Relaxed structures: InP/In0.6875Al0.125Ga0.1875P on InP(001)

Each layer is strained to the substrate's lattice, and an alloy is one quasirandom cell.

A superlattice of the two layers (Al3Ga4In41P48), relaxed in r2SCAN:
96
Lattice="8.3226 0 0 0 8.3226 0 0 0 34.4246" pbc="T T T"
In 8.305 4.183 0.738
In 4.178 4.184 0.779
In 4.178 8.302 0.788
In 8.305 8.305 0.784
P 2.07 4.184 2.212
P 6.252 4.163 2.25
P 2.079 8.303 2.231
P 6.243 0 2.27
In 2.078 2.086 3.677
In 6.245 2.086 3.721
In 2.077 6.239 3.717
In 6.246 6.238 3.725
P 0.012 2.082 5.174
P 4.15 2.083 5.169
P 0.002 6.242 5.19
P 4.159 6.241 5.183
In 4.158 0.004 6.647
In 0.003 4.158 6.649
In 4.158 4.159 6.646
In 0.003 0.005 6.65
P 2.08 0.001 8.123
P 6.242 0.002 8.118
P 2.081 4.162 8.117
P 6.241 4.161 8.112
In 2.078 2.086 9.587
In 6.244 2.086 9.586
In 2.078 6.238 9.588
In 6.244 6.238 9.588
P 4.16 2.087 11.048
P 0 2.095 11.059
P 0.001 6.229 11.065
P 4.159 6.237 11.054
In 0.003 0.004 12.508
In 4.156 0.004 12.509
In 4.157 4.158 12.528
In 0.003 4.158 12.561
P 2.078 0.013 13.977
P 6.242 0.003 13.961
P 2.098 4.149 14.03
P 6.223 4.158 14.015
In 6.225 6.267 15.449
In 2.098 2.056 15.501
In 6.224 2.055 15.459
In 2.097 6.266 15.451
P 8.301 2.079 16.924
P 8.322 6.243 16.884
P 4.161 6.35 16.946
P 4.183 1.969 16.986
In 4.177 4.176 18.309
Ga 4.177 8.301 18.331
In 8.297 4.178 18.365
In 8.302 8.305 18.365
P 2.201 0.008 19.673
P 6.117 8.221 19.75
P 2.101 4.146 19.754
P 6.209 4.264 19.833
In 6.183 2.062 21.149
In 2.146 6.258 21.148
Al 6.181 6.258 21.146
In 2.157 2.058 21.197
P 8.22 6.256 22.393
P 8.31 2.074 22.529
P 4.266 6.238 22.609
P 4.198 2.08 22.743
Al 4.195 4.197 23.94
In 8.28 4.207 23.918
Ga 4.202 8.282 23.932
In 8.286 8.283 23.915
P 2.19 4.171 25.224
P 2.185 8.309 25.199
P 6.123 4.265 25.344
P 6.141 8.224 25.318
In 2.15 2.062 26.686
In 6.187 2.067 26.691
In 2.137 6.256 26.682
Ga 6.178 6.263 26.683
P 8.216 6.245 27.942
P 8.32 2.082 28.064
P 4.263 6.336 28.119
P 4.181 1.978 28.241
In 4.203 4.196 29.536
In 8.276 4.205 29.472
Ga 4.206 8.278 29.526
In 8.284 8.283 29.471
P 2.173 8.291 30.796
P 2.063 4.18 30.891
P 6.156 8.217 30.932
P 6.257 4.265 31.029
In 2.098 2.051 32.281
In 6.23 2.056 32.332
In 2.094 6.262 32.331
Al 6.229 6.262 32.335
P 0.015 2.059 33.748
P 4.265 6.247 33.7
P 8.219 6.269 33.671
P 4.15 2.077 33.78
